Relaxed structures from a DFT study of interstitial O near the interface of amorphous HfO2 on amorphous SiO2

They can include metastable forms and reference structures, such as a clean host or a free molecule. Learned potentials proposed many of the starting structures, and made any amorphous part.

A periodic cell (Hf40O151Si35, charge -2), relaxed in r2SCAN:
226
Lattice="11 0 0 0 11 0 0 0 24.3671" pbc="T T T"
Si 8.124 2.395 0.109
Hf 7.765 7.329 0.241
O 0.618 8.996 0.497
O 1.127 3.453 0.571
O 7.236 1.166 0.697
O 9.342 2.874 1.098
Hf 4.149 7.716 1.104
Hf 10.549 4.783 1.19
O 4.79 9.844 1.193
O 6.048 7.411 1.395
O 2.061 0.189 1.454
O 8.634 5.837 1.498
O 8.718 8.701 1.473
Hf 0.041 10.623 1.536
O 4.24 1.244 1.642
Hf 7.257 10.252 1.556
Hf 2.368 2.275 1.97
O 9.116 0.15 2.087
O 0.574 5.961 2.392
O 3.277 6.543 2.543
O 2.91 8.889 2.542
O 4.107 3.506 2.599
O 0.262 1.438 2.808
Hf 5.618 2.16 2.949
O 7.394 3.042 2.913
O 5.935 0.137 2.994
O 0.091 9.132 3.003
Hf 3.786 10.596 2.971
Hf 9.279 1.942 3.106
Hf 7.848 5.029 3.221
O 9.759 4.197 3.251
O 1.528 3.552 3.398
Hf 9.228 8.355 3.419
O 7.421 9.29 3.43
Hf 1.578 7.693 3.47
O 5.923 5.433 3.732
O 2.77 1.211 3.798
Hf 3.924 5.15 3.783
O 8.187 6.744 4.329
O 8.175 0.702 4.389
Hf 0.337 4.985 4.392
O 10.725 7.07 4.457
O 2.108 5.982 4.762
O 4.433 10.023 4.82
O 5.495 1.724 4.877
Hf 1.24 2.005 4.905
Hf 6.482 10.279 4.881
O 10.062 2.394 5.102
O 2.082 8.682 5.203
O 9.352 9.126 5.327
O 3.88 3.894 5.43
O 0.307 0.214 5.464
O 7.631 4.447 5.456
O 6.093 8.287 5.521
O 4.428 6.38 5.583
Hf 6.501 6.334 5.662
O 1.262 3.842 5.865
Hf 9.255 0.301 6.015
O 10.161 5.293 6.131
Hf 4.025 8.419 6.155
Hf 9.781 7.314 6.266
Hf 4.439 2.231 6.481
Hf 9.054 3.591 6.531
O 2.445 1.608 6.585
Hf 2.718 5.129 6.673
Hf 0.991 9.852 6.737
O 7.329 10.621 6.693
O 8.436 1.777 7.131
O 7.994 6.789 7.087
O 0.41 7.929 7.255
O 2.841 9.715 7.412
O 4.918 0.485 7.506
O 3.168 6.987 7.557
O 9.938 10.17 7.602
O 5.963 2.841 7.709
O 5.071 8.711 7.913
O 0 2.96 8.042
O 3.418 3.614 8.002
O 1.254 5.468 8.117
O 5.781 5.711 8.125
Hf 6.826 0.913 8.208
O 0.987 0.236 8.373
Hf 1.761 2.058 8.493
O 8.782 4.175 8.473
Hf 7.76 5.951 8.941
Hf 1.669 7.39 8.876
Hf 4.033 10.309 8.986
Hf 10.804 4.554 9.225
Hf 5.102 3.967 9.295
O 9.74 6.411 9.328
Hf 4.886 7.323 9.326
O 3.336 1.22 9.528
Hf 10.27 10.626 9.521
O 8.455 1.029 9.616
O 6.123 10.399 9.587
O 3.19 8.474 9.726
O 0.444 8.88 9.718
O 6.93 7.516 9.835
O 3.778 5.744 9.955
O 5.962 2.127 10.129
O 6.89 4.548 10.219
O 1.405 3.517 10.267
Hf 7.986 2.802 10.547
O 1.058 6.269 10.585
O 9.062 9.216 10.566
O 0.084 0.944 10.739
O 9.837 3.624 10.891
Hf 10.373 7.62 10.938
Hf 7.085 9.307 10.953
O 4.007 3.589 11.058
O 5.152 8.284 11.31
O 3.924 10.544 11.297
Hf 4.255 1.62 11.407
Hf 2.571 5.002 11.427
Hf 0.299 2.531 11.801
O 9.027 6.58 12.054
Si 4.199 9.246 12.212
O 7.331 10.787 12.211
O 2.4 1.828 12.322
O 7.913 2.317 12.426
O 0.262 8.128 12.608
O 1.023 4.274 12.915
O 5.467 1.518 12.962
O 3.49 5.85 12.969
O 7.268 8.171 13.026
O 2.94 8.617 13.02
Si 7.028 1.111 13.069
Si 8.407 7.057 13.435
O 5.191 9.697 13.453
O 0.295 1.778 13.668
Si 1.84 1.362 13.793
O 2.001 10.797 13.993
Si 0.028 7.69 14.126
Si 6.156 8.633 14.172
O 9.648 4.118 14.25
Si 0.235 4.584 14.327
O 7.727 5.871 14.293
Si 4.328 5.985 14.323
O 5.351 7.261 14.418
O 9.438 7.847 14.424
Si 2.336 9.293 14.376
O 0.394 6.172 14.47
O 7.493 0.857 14.609
O 5.104 4.569 14.563
O 2.755 2.129 14.867
O 1.014 8.612 15.004
Si 8.443 4.717 15.18
O 7.028 9.34 15.347
O 3.433 9.275 15.564
O 0.79 3.985 15.717
O 3.419 6.198 15.667
O 7.242 3.776 15.778
Si 7.675 10.8 15.797
Si 5.613 3.869 15.938
O 4.929 2.417 16.236
Si 3.37 1.974 16.348
O 9.227 10.828 16.328
O 9.262 5.36 16.422
O 0.301 1.554 16.641
O 3.04 0.493 16.892
Si 0.907 3.035 17.007
Si 3.324 9.918 17.04
O 6.817 0.248 17.089
Si 4.137 6.145 17.122
O 5.053 4.793 17.171
O 2.499 2.943 17.321
Si 10.1 0.732 17.371
O 5.187 7.356 17.356
O 4.709 9.858 17.785
Si 8.899 5.747 17.943
O 7.508 6.499 17.905
O 2.305 9.017 17.916
O 9.177 1.905 18.042
Si 6.147 10.325 18.217
O 3.011 6.39 18.252
O 0.145 3.554 18.355
Si 6.375 7.46 18.451
O 6.98 8.958 18.469
O 10.041 6.663 18.591
O 10.783 10.845 18.563
O 8.668 4.388 18.768
Si 9.675 3.153 18.951
Si 2.558 7.794 18.968
O 5.987 0.132 19.59
O 1.217 7.458 19.735
O 8.599 10.965 19.761
O 5.892 6.994 19.922
Si 10.642 7.324 19.936
O 3.66 8.306 20.04
Si 10.089 10.407 19.979
O 10.05 8.814 20.139
O 9.633 2.851 20.545
Si 7.257 0.332 20.555
O 7.219 1.876 20.949
Si 4.727 7.486 20.951
O 10.324 6.402 21.219
O 10.746 0.097 21.289
Si 8.365 2.827 21.567
O 3.927 6.242 21.572
O 7.633 4.236 21.808
O 7.268 10.297 21.766
O 5.386 8.437 22.069
O 0.936 2.12 22.51
O 0.91 7.813 22.628
Si 0.407 0.58 22.692
Si 6.116 9.726 22.724
O 2.477 4.331 22.759
O 5.075 4.255 22.787
Si 10.529 6.888 22.778
Si 3.811 5.284 22.884
O 1.718 10.531 22.901
O 8.795 2.191 22.992
O 5.035 10.895 22.95
Si 6.636 4.59 23.055
O 6.813 6.133 23.349
O 9.246 7.681 23.273
Si 1.851 3.041 23.494
Si 1.529 8.964 23.572
O 10.732 5.621 23.788
O 3.099 8.884 23.981
O 10.609 0.408 24.059
O 2.966 2.044 24.117
O 6.929 9.285 24.062
O 3.796 6.186 24.2
Hf 3.622 0.021 24.295
O 7.094 3.657 24.317

A periodic cell (Hf40O151Si35), relaxed in r2SCAN:
226
Lattice="11 0 0 0 11 0 0 0 24.3671" pbc="T T T"
O 5.296 10.034 0.011
O 6.946 3.643 0.059
Si 7.948 2.357 0.183
Hf 8.026 7.303 0.173
Hf 3.333 10.649 0.18
O 1.161 3.364 0.582
O 0.839 8.793 0.591
O 7.003 1.221 0.927
Hf 4.359 7.595 0.899
O 1.666 0.43 1.045
O 9.258 2.798 1.081
Hf 10.531 4.634 1.169
O 6.279 7.937 1.286
O 9.028 8.659 1.416
Hf 10.874 10.499 1.399
O 8.694 5.776 1.497
Hf 7.268 10.029 1.486
O 3.989 0.863 1.817
O 3.38 9.218 1.918
O 9.008 0.117 1.969
Hf 2.281 2.138 2.048
O 0.63 5.886 2.274
O 4.167 3.364 2.542
O 3.471 6.677 2.459
Hf 5.653 1.925 2.668
O 0.147 1.321 2.833
O 5.823 10.756 2.924
O 7.361 3.002 2.981
O 0.232 9.175 2.989
Hf 9.228 1.862 3.091
O 9.823 4.102 3.235
Hf 1.664 7.657 3.182
Hf 7.907 4.955 3.262
O 7.559 9.131 3.324
O 1.495 3.434 3.403
Hf 9.372 8.3 3.407
Hf 3.737 10.445 3.493
Hf 4.033 5.088 3.685
O 5.998 5.505 3.667
O 2.526 0.987 3.862
Hf 0.405 4.998 4.316
O 8.391 6.672 4.337
O 8.168 0.59 4.355
O 10.958 7.127 4.396
O 2.755 8.747 4.482
O 5.34 1.659 4.608
O 2.216 5.966 4.568
Hf 6.671 10.091 4.854
Hf 1.136 1.964 4.982
O 10.02 2.29 5.143
O 4.679 10.168 5.224
O 3.89 3.871 5.321
O 9.303 9.11 5.316
O 7.681 4.423 5.454
O 6.155 8.16 5.454
O 4.488 6.275 5.587
O 0.309 0.146 5.677
Hf 6.554 6.216 5.735
O 1.283 3.868 5.812
O 10.204 5.299 6.013
Hf 9.219 0.317 6.058
Hf 4.124 8.356 6.132
Hf 9.848 7.302 6.199
Hf 4.47 2.189 6.329
O 2.443 1.633 6.592
Hf 9.136 3.596 6.575
Hf 2.76 5.145 6.582
O 7.309 10.637 6.695
O 8.397 1.819 7.137
O 8.078 6.807 7.069
O 0.471 8.027 7.136
Hf 0.837 10.066 7.232
O 3.149 7.016 7.443
O 2.787 9.71 7.351
O 4.903 0.552 7.531
O 5.936 2.879 7.576
O 9.812 10.31 7.76
O 3.436 3.679 7.93
O 5.093 8.732 7.894
O 0.008 3.043 7.985
O 1.265 5.495 8.034
O 5.859 5.768 8.04
Hf 6.789 0.969 8.219
Hf 1.84 2.24 8.487
O 8.815 4.245 8.469
O 0.897 0.462 8.683
Hf 1.682 7.404 8.799
Hf 7.811 6.034 8.947
Hf 4.039 10.328 8.941
Hf 5.129 3.998 9.221
Hf 10.832 4.62 9.232
O 9.803 6.482 9.28
Hf 4.919 7.361 9.339
O 3.335 1.264 9.486
O 8.446 1.118 9.642
O 0.436 8.937 9.586
O 6.114 10.437 9.589
O 3.201 8.472 9.666
Hf 10.102 10.795 9.729
O 6.952 7.588 9.819
O 3.816 5.77 9.902
O 5.977 2.195 10.036
O 6.885 4.623 10.179
O 1.396 3.522 10.258
O 1.09 6.267 10.508
Hf 7.979 2.902 10.578
O 9.07 9.264 10.655
O 9.845 3.693 10.888
Hf 10.423 7.674 10.906
O 4.004 3.627 10.99
Hf 7.066 9.352 11.001
O 10.843 0.896 11.141
O 3.899 10.57 11.248
O 5.138 8.319 11.294
Hf 4.198 1.657 11.373
Hf 2.606 5.053 11.432
Hf 0.282 2.611 11.888
O 8.998 6.649 11.94
Si 4.191 9.297 12.198
O 7.351 10.891 12.173
O 2.379 1.883 12.326
O 7.844 2.437 12.444
O 0.367 7.95 12.583
O 5.423 1.559 12.896
O 1.048 4.351 12.959
O 3.505 5.908 12.97
O 7.282 8.229 13.008
O 2.943 8.688 13.022
Si 6.988 1.188 13.054
Si 8.418 7.081 13.36
O 5.222 9.75 13.402
Si 1.864 1.438 13.835
O 0.334 1.914 13.772
O 2.007 10.868 14.006
Si 0.08 7.643 14.132
O 9.659 4.175 14.244
O 7.731 5.894 14.21
Si 6.166 8.686 14.162
Si 4.33 6.049 14.345
O 9.479 7.834 14.337
Si 0.257 4.584 14.407
O 5.361 7.319 14.402
Si 2.336 9.358 14.384
O 7.402 0.931 14.597
O 5.085 4.626 14.583
O 0.447 6.166 14.628
O 2.804 2.2 14.883
O 1.004 8.666 14.962
Si 8.431 4.767 15.152
O 7.02 9.406 15.334
O 3.432 9.321 15.572
O 3.453 6.294 15.705
O 7.235 3.828 15.755
O 0.712 3.907 15.802
Si 7.626 10.882 15.784
Si 5.614 3.935 15.959
O 4.945 2.486 16.276
O 9.174 10.948 16.288
Si 3.393 2.036 16.378
O 9.2 5.419 16.417
O 3.087 0.544 16.89
O 0.281 1.477 16.867
Si 3.354 9.974 17.049
O 6.795 0.318 17.096
Si 0.884 2.988 17.116
O 5.069 4.864 17.195
Si 4.185 6.237 17.159
O 2.489 2.954 17.367
O 5.284 7.405 17.389
Si 9.981 0.708 17.481
O 4.738 9.875 17.795
Si 8.942 5.766 17.965
O 2.326 9.115 17.956
O 7.592 6.578 18.079
Si 6.154 10.399 18.242
O 9.128 1.872 18.259
O 3.077 6.518 18.307
O 0.149 3.526 18.468
O 10.163 6.652 18.518
Si 6.43 7.547 18.524
O 7.019 9.058 18.53
O 10.351 10.633 18.64
O 8.717 4.417 18.817
Si 2.59 7.911 19.021
Si 9.681 3.163 19.085
O 5.962 0.238 19.586
O 1.232 7.606 19.779
Si 10.679 7.273 19.911
O 5.902 7.113 19.997
O 3.665 8.42 20.138
Si 9.899 10.261 20.155
O 9.923 8.654 20.304
O 8.407 10.771 20.495
O 9.659 2.916 20.701
Si 7.004 0.515 20.768
O 7.188 2.105 20.826
Si 4.739 7.586 21.024
O 10.461 6.17 21.085
O 10.906 0.008 21.188
Si 8.335 2.882 21.649
O 3.926 6.34 21.65
O 7.753 4.339 22.023
O 6.348 10.99 22.142
O 5.446 8.505 22.173
O 5.118 4.251 22.636
Si 0.46 0.344 22.663
O 1.109 1.864 22.678
O 2.453 4.295 22.672
Si 10.624 6.529 22.661
O 1.006 7.438 22.686
Si 3.823 5.218 22.82
O 1.702 10.219 22.904
Si 6.164 9.677 23.032
O 8.539 2.065 23.051
Si 6.608 4.617 23.152
O 9.389 7.402 23.151
O 3.829 1.313 23.484
Si 1.877 3.028 23.495
O 6.708 6.142 23.599
Si 1.57 8.65 23.55
O 10.704 5.259 23.67
O 3.181 8.574 23.827
O 7.538 9.278 23.79
O 10.448 0.063 23.86
O 3.212 2.376 24.278
O 3.888 5.949 24.251

A periodic cell (Hf40O151Si35, charge +1, net moment 1 μB), relaxed in r2SCAN:
226
Lattice="11 0 0 0 11 0 0 0 24.3671" pbc="T T T"
O 5.276 10.036 0.009
O 6.932 3.63 0.063
Si 7.938 2.347 0.172
Hf 8.003 7.304 0.153
Hf 3.312 10.639 0.176
O 1.148 3.362 0.628
O 0.82 8.774 0.585
O 7.001 1.209 0.927
Hf 4.341 7.581 0.899
O 1.647 0.421 1.063
O 9.248 2.791 1.077
Hf 10.489 4.63 1.141
O 6.258 7.937 1.288
O 9.014 8.654 1.409
Hf 10.86 10.474 1.381
O 8.674 5.768 1.483
Hf 7.255 10.023 1.475
O 3.964 0.855 1.83
O 3.349 9.2 1.926
O 9.009 0.108 1.978
Hf 2.263 2.12 2.072
O 0.602 5.855 2.293
O 3.44 6.662 2.47
O 4.133 3.354 2.551
Hf 5.636 1.921 2.657
O 0.152 1.345 2.865
O 5.812 10.758 2.923
O 7.348 2.989 2.979
O 0.223 9.169 2.99
Hf 9.21 1.852 3.089
O 9.802 4.085 3.231
Hf 7.878 4.948 3.238
Hf 1.661 7.668 3.194
O 7.546 9.129 3.318
Hf 9.353 8.295 3.398
O 1.517 3.415 3.54
Hf 3.738 10.425 3.487
Hf 4.009 5.079 3.684
O 5.973 5.494 3.665
O 2.501 0.938 3.867
Hf 0.356 5.014 4.282
O 8.38 6.657 4.313
O 8.158 0.582 4.363
O 10.949 7.132 4.395
O 2.758 8.73 4.497
O 5.321 1.674 4.598
O 2.192 5.936 4.606
Hf 6.667 10.091 4.849
Hf 1.096 1.851 4.989
O 10.011 2.266 5.149
O 4.675 10.176 5.23
O 3.846 3.876 5.336
O 9.273 9.091 5.321
O 7.661 4.42 5.435
O 6.151 8.162 5.459
O 4.479 6.286 5.589
O 0.286 0.077 5.689
Hf 6.555 6.216 5.73
O 1.271 3.831 5.846
O 10.212 5.281 5.987
Hf 9.198 0.293 6.076
Hf 4.137 8.379 6.147
Hf 9.858 7.306 6.198
Hf 4.465 2.184 6.325
O 2.438 1.614 6.584
Hf 9.107 3.587 6.551
Hf 2.822 5.204 6.608
O 7.291 10.642 6.697
O 8.089 6.79 7.051
O 0.485 8.024 7.128
O 8.408 1.812 7.155
Hf 0.818 10.059 7.295
O 2.771 9.703 7.391
O 4.894 0.56 7.54
O 3.22 7.025 7.499
O 5.938 2.881 7.568
O 0.086 3.137 7.79
O 9.786 10.289 7.78
O 3.443 3.685 7.928
O 5.108 8.756 7.904
O 1.283 5.53 7.986
O 5.872 5.767 8.023
Hf 6.78 0.976 8.228
O 8.855 4.25 8.446
Hf 1.877 2.239 8.493
O 0.827 0.531 8.687
Hf 1.7 7.426 8.806
Hf 7.82 6.038 8.938
Hf 4.061 10.322 8.964
Hf 5.137 3.998 9.226
Hf 10.847 4.654 9.195
O 9.821 6.496 9.247
Hf 4.928 7.358 9.333
O 3.332 1.257 9.486
O 8.446 1.136 9.648
O 0.452 8.957 9.564
O 6.128 10.449 9.597
O 3.213 8.472 9.69
O 6.965 7.594 9.798
Hf 10.069 10.817 9.752
O 3.839 5.762 9.906
O 5.978 2.202 10.036
O 1.38 3.507 10.201
O 6.9 4.625 10.163
O 1.09 6.251 10.468
Hf 7.983 2.909 10.595
O 9.074 9.261 10.66
O 9.861 3.692 10.839
Hf 10.424 7.681 10.895
O 3.994 3.619 10.984
Hf 7.069 9.349 11.017
O 10.824 0.883 11.176
O 3.916 10.57 11.245
O 5.152 8.315 11.283
Hf 4.202 1.653 11.39
Hf 2.615 5.054 11.44
Hf 0.284 2.612 11.88
O 8.999 6.647 11.902
Si 4.202 9.29 12.194
O 7.373 10.903 12.161
O 2.373 1.884 12.313
O 7.855 2.447 12.456
O 0.389 7.916 12.558
O 5.437 1.56 12.894
O 1.057 4.354 12.934
O 3.516 5.911 12.958
O 7.292 8.223 12.996
O 2.952 8.689 13.012
Si 7.004 1.188 13.061
Si 8.426 7.066 13.336
O 5.246 9.745 13.384
Si 1.862 1.438 13.831
O 0.337 1.931 13.764
O 2 10.866 13.98
Si 0.097 7.627 14.114
O 9.669 4.177 14.224
O 7.737 5.879 14.177
Si 6.18 8.678 14.16
Si 4.338 6.046 14.341
O 9.494 7.815 14.303
Si 0.267 4.575 14.399
O 5.371 7.315 14.392
Si 2.34 9.362 14.373
O 7.411 0.92 14.598
O 5.087 4.619 14.569
O 0.471 6.156 14.617
O 2.813 2.194 14.87
O 1.006 8.664 14.938
Si 8.435 4.762 15.136
O 7.037 9.396 15.328
O 3.437 9.328 15.556
O 7.239 3.823 15.735
O 3.454 6.293 15.694
O 0.719 3.898 15.791
Si 7.639 10.872 15.788
Si 5.617 3.929 15.947
O 4.952 2.478 16.262
O 9.187 10.941 16.285
Si 3.398 2.03 16.37
O 9.198 5.422 16.397
O 3.084 0.54 16.879
O 0.289 1.473 16.863
Si 3.354 9.97 17.04
O 6.804 0.303 17.097
Si 0.891 2.984 17.112
O 5.07 4.859 17.179
Si 4.178 6.227 17.154
O 2.497 2.953 17.356
O 5.267 7.401 17.396
Si 9.989 0.705 17.48
O 4.737 9.874 17.789
Si 8.934 5.766 17.948
O 2.328 9.102 17.938
O 7.576 6.566 18.06
Si 6.154 10.389 18.242
O 9.134 1.869 18.254
O 3.062 6.5 18.296
O 0.154 3.526 18.462
O 10.147 6.664 18.503
Si 6.421 7.535 18.525
O 7.012 9.044 18.537
O 10.354 10.632 18.641
O 8.719 4.416 18.801
Si 2.582 7.898 19.006
Si 9.683 3.165 19.075
O 5.959 0.231 19.583
O 1.222 7.604 19.767
Si 10.669 7.276 19.895
O 5.897 7.096 20.002
O 3.657 8.401 20.128
Si 9.896 10.262 20.154
O 9.919 8.655 20.308
O 8.406 10.775 20.5
O 9.652 2.921 20.695
Si 6.999 0.513 20.763
O 7.177 2.104 20.825
Si 4.728 7.573 21.018
O 10.45 6.167 21.068
O 10.905 0.01 21.189
Si 8.328 2.882 21.639
O 3.916 6.333 21.661
O 7.742 4.335 22.028
O 6.34 10.99 22.141
O 5.427 8.5 22.172
O 5.1 4.237 22.645
Si 10.616 6.519 22.64
Si 0.446 0.343 22.664
O 1.085 1.866 22.714
O 2.434 4.29 22.7
O 0.995 7.43 22.677
Si 3.81 5.209 22.827
O 1.692 10.218 22.918
O 8.535 2.062 23.045
Si 6.143 9.676 23.023
Si 6.592 4.603 23.152
O 9.381 7.382 23.151
O 3.804 1.317 23.509
Si 1.857 3.029 23.526
Si 1.557 8.639 23.544
O 6.687 6.129 23.606
O 10.702 5.244 23.652
O 3.166 8.565 23.832
O 7.516 9.273 23.788
O 10.431 0.047 23.858
O 3.188 2.372 24.312
O 3.877 5.936 24.263

A periodic cell (Hf40O151Si35, charge +1, net moment 1 μB), relaxed in r2SCAN:
226
Lattice="11 0 0 0 11 0 0 0 24.3671" pbc="T T T"
O 3.729 5.753 0.012
O 7.11 3.747 0.079
Hf 8.044 7.393 0.134
Si 8.007 2.387 0.172
Hf 3.341 10.731 0.253
O 1.208 3.259 0.593
O 0.876 8.679 0.687
O 7.016 1.288 0.901
O 4.831 5.491 0.984
Hf 4.388 7.568 1
O 9.324 2.794 1.079
Hf 10.557 4.613 1.138
O 6.282 8.09 1.244
O 1.643 0.243 1.304
O 9.047 8.729 1.412
Hf 10.815 10.386 1.41
O 8.708 5.832 1.458
Hf 7.257 10.12 1.468
O 3.969 0.891 1.892
O 3.577 9.306 1.888
O 9.005 0.165 1.98
Hf 2.219 2.084 2.107
O 0.612 5.837 2.323
O 3.315 6.811 2.55
O 4.053 3.315 2.561
Hf 5.628 1.967 2.694
O 0.156 1.395 2.932
O 5.851 10.846 2.938
O 7.357 3.011 2.959
Hf 9.226 1.888 3.114
O 0.146 9.173 3.07
O 9.773 4.123 3.226
Hf 7.858 4.973 3.158
Hf 1.562 7.669 3.272
O 7.527 9.175 3.304
Hf 9.286 8.288 3.428
O 1.49 3.437 3.545
Hf 3.731 10.466 3.519
Hf 3.977 5.11 3.57
O 5.937 5.506 3.6
O 2.514 0.984 3.937
Hf 0.325 4.995 4.321
O 8.287 6.658 4.285
O 8.189 0.602 4.385
O 10.866 7.103 4.426
O 2.73 8.801 4.48
O 5.353 1.731 4.633
O 2.142 5.965 4.633
Hf 6.678 10.134 4.857
Hf 1.088 1.885 5.024
O 9.998 2.331 5.176
O 4.69 10.218 5.237
O 3.869 3.94 5.29
O 9.229 9.072 5.349
O 7.607 4.426 5.409
O 6.151 8.204 5.443
O 4.466 6.35 5.544
O 0.272 0.111 5.722
Hf 6.539 6.244 5.66
O 1.278 3.85 5.874
O 10.175 5.29 6.027
Hf 9.195 0.322 6.111
Hf 4.139 8.418 6.137
Hf 4.465 2.256 6.337
Hf 9.848 7.32 6.26
Hf 9.034 3.626 6.545
O 2.449 1.647 6.608
Hf 2.839 5.245 6.571
O 7.289 10.671 6.713
O 8.045 6.783 7.034
O 0.504 8.051 7.121
O 8.409 1.834 7.182
Hf 0.82 10.087 7.322
O 2.774 9.742 7.382
O 4.89 0.613 7.541
O 3.243 7.052 7.501
O 5.952 2.926 7.585
O 0.094 3.157 7.794
O 9.782 10.296 7.799
O 3.459 3.72 7.912
O 5.108 8.796 7.892
O 1.297 5.554 7.97
O 5.842 5.786 8.06
Hf 6.77 1.012 8.239
Hf 1.889 2.272 8.501
O 8.842 4.264 8.464
O 0.823 0.567 8.706
Hf 1.712 7.439 8.799
Hf 7.804 6.057 8.935
Hf 4.061 10.358 8.959
Hf 5.131 4.037 9.239
Hf 10.853 4.684 9.174
O 9.826 6.543 9.166
Hf 4.92 7.388 9.313
O 3.338 1.291 9.503
O 0.461 8.979 9.556
O 6.122 10.482 9.594
O 8.447 1.164 9.663
O 3.21 8.513 9.678
O 6.96 7.631 9.773
Hf 10.064 10.853 9.768
O 3.816 5.806 9.925
O 5.978 2.233 10.05
O 1.389 3.542 10.204
O 6.896 4.657 10.182
O 1.071 6.262 10.447
Hf 7.993 2.947 10.596
O 9.077 9.283 10.657
O 9.874 3.723 10.835
Hf 10.42 7.695 10.857
O 3.995 3.654 11.006
Hf 7.064 9.367 10.999
O 10.823 0.902 11.203
O 5.146 8.339 11.271
O 3.93 10.602 11.258
Hf 4.224 1.683 11.402
Hf 2.616 5.087 11.455
O 8.973 6.634 11.816
Hf 0.296 2.641 11.874
Si 4.202 9.309 12.193
O 7.372 10.905 12.161
O 2.384 1.904 12.317
O 7.878 2.455 12.453
O 0.384 7.861 12.531
O 5.461 1.575 12.91
O 1.061 4.378 12.942
O 7.276 8.196 12.948
O 3.509 5.927 12.998
O 2.936 8.71 12.991
Si 7.028 1.196 13.061
Si 8.405 7.026 13.26
O 5.245 9.733 13.398
Si 1.864 1.45 13.827
O 0.349 1.974 13.769
O 1.966 10.875 13.969
O 7.716 5.824 14.082
Si 0.079 7.6 14.089
Si 6.199 8.663 14.14
O 9.47 7.758 14.242
O 9.684 4.181 14.255
Si 2.302 9.368 14.349
Si 0.282 4.575 14.415
Si 4.346 6.046 14.375
O 5.393 7.306 14.42
O 7.467 0.91 14.589
O 5.077 4.607 14.59
O 0.48 6.155 14.648
O 2.835 2.164 14.879
O 0.958 8.676 14.897
Si 8.417 4.772 15.11
O 7.1 9.368 15.282
O 3.387 9.311 15.54
O 7.247 3.807 15.715
Si 7.72 10.832 15.748
O 0.742 3.898 15.807
O 3.497 6.297 15.752
Si 5.63 3.898 15.949
O 9.275 10.888 16.234
O 4.987 2.435 16.254
Si 3.432 1.997 16.372
O 9.097 5.522 16.37
O 0.354 1.44 16.833
O 3.12 0.515 16.907
Si 3.385 9.94 17.027
O 6.917 0.234 17.081
Si 0.937 2.956 17.104
O 5.092 4.805 17.203
Si 4.222 6.188 17.208
Si 10.066 0.647 17.442
O 2.542 2.936 17.351
O 5.34 7.325 17.489
O 4.817 9.823 17.676
Si 8.951 5.721 17.959
O 2.405 9.078 17.98
O 9.198 1.79 18.23
Si 6.199 10.356 18.208
O 7.654 6.551 18.299
O 3.104 6.467 18.352
O 0.203 3.47 18.461
O 10.237 6.521 18.503
O 7.003 9.017 18.645
O 10.445 10.575 18.605
O 8.74 4.313 18.708
Si 6.448 7.496 18.656
Si 9.726 3.096 19.043
Si 2.611 7.868 19.046
O 5.987 0.288 19.489
O 1.225 7.607 19.769
Si 10.682 7.222 19.88
O 5.884 7.051 20.12
Si 9.923 10.19 20.097
O 3.647 8.341 20.22
O 9.856 8.581 20.206
O 8.461 10.803 20.4
Si 7.05 0.538 20.66
O 9.7 2.892 20.667
O 7.227 2.126 20.785
O 10.492 6.171 21.11
Si 4.725 7.55 21.13
O 10.944 10.818 21.199
Si 8.382 2.881 21.618
O 3.934 6.293 21.829
O 7.822 4.35 21.994
O 6.379 10.99 22.013
O 5.408 8.527 22.242
O 0.976 1.799 22.643
Si 0.438 0.249 22.665
O 2.58 4.039 22.743
O 5.229 4.204 22.725
Si 10.673 6.565 22.67
O 1.062 7.46 22.702
Si 3.866 5.031 22.831
O 8.569 2.072 23.034
Si 6.154 9.759 22.992
O 1.754 10.215 23.027
Si 6.73 4.672 23.158
O 9.456 7.462 23.171
Si 1.952 2.746 23.539
O 6.776 6.228 23.49
Si 1.631 8.614 23.643
O 10.761 5.297 23.687
O 7.519 9.359 23.774
O 3.233 8.521 23.912
O 10.442 10.941 23.87
O 3.105 1.774 24.124
O 5.289 10.32 24.262
